Relaxed crystal structures

ZrTiO4 (P21212), relaxed in HSE06:
{"group": "P2_12_12", "cell": {"a": 4.721, "b": 5.083, "c": 5.628}, "sites": [["Zr", "2a", 0, 0, 0.0783], ["Ti", "2b", 0, 0.5, 0.4294], ["O", "4c", 0.216, 0.6603, 0.1488], ["O", "4c", 0.2373, 0.1767, 0.3758]]}

AlSbO4 (I41md), relaxed in HSE06:
{"group": "I4_1md", "cell": {"a": 6.411, "c": 5.933}, "sites": [["Al", "4a", 0, 0, 0], ["Sb", "4a", 0, 0, 0.514], ["O", "8b", 0, 0.3019, 0.0118], ["O", "8b", 0, 0.3096, 0.5007]]}

AlAsO4 (I41md), relaxed in HSE06:
{"group": "I4_1md", "cell": {"a": 6.154, "c": 5.639}, "sites": [["Al", "4a", 0, 0, 0], ["As", "4a", 0, 0, 0.5188], ["O", "8b", 0, 0.3051, -0.0022], ["O", "8b", 0, 0.3094, 0.5158]]}

BeWO4 (F-43m), relaxed in HSE06:
{"group": "F-43m", "cell": {"a": 7.795}, "sites": [["Be", "4a", 0, 0, 0], ["W", "4c", 0.25, 0.25, 0.25], ["O", "16e", 0.1196, 0.1196, 0.1196]]}
